Relaxed crystal structures

CoPdO2 (P63/mmc), relaxed in r2SCAN:
{"group": "P6_3/mmc", "cell": {"a": 2.827, "c": 11.834}, "sites": [["Co", "2a", 0, 0, 0], ["Pd", "2c", "1/3", "2/3", 0.25], ["O", "4f", "1/3", "2/3", 0.081]]}

PdRhO2 (P63/mmc), relaxed in r2SCAN:
{"group": "P6_3/mmc", "cell": {"a": 3.036, "c": 12.07}, "sites": [["Rh", "2a", 0, 0, 0], ["Pd", "2c", "1/3", "2/3", 0.25], ["O", "4f", "1/3", "2/3", 0.0844]]}

PdAlO2 (P63/mmc), relaxed in r2SCAN:
{"group": "P6_3/mmc", "cell": {"a": 2.83, "c": 11.95}, "sites": [["Al", "2a", 0, 0, 0], ["Pd", "2c", "1/3", "2/3", 0.25], ["O", "4f", "1/3", "2/3", 0.0803]]}

PdGaO2 (P63/mmc), relaxed in r2SCAN:
{"group": "P6_3/mmc", "cell": {"a": 2.929, "c": 12.147}, "sites": [["Ga", "2a", 0, 0, 0], ["Pd", "2c", "1/3", "2/3", 0.25], ["O", "4f", "1/3", "2/3", 0.0835]]}

LiPdF2 (P63/mmc), relaxed in r2SCAN:
{"group": "P6_3/mmc", "cell": {"a": 2.828, "c": 12.242}, "sites": [["Li", "2a", 0, 0, 0], ["Pd", "2c", "1/3", "2/3", 0.25], ["F", "4f", "1/3", "2/3", 0.0878]]}
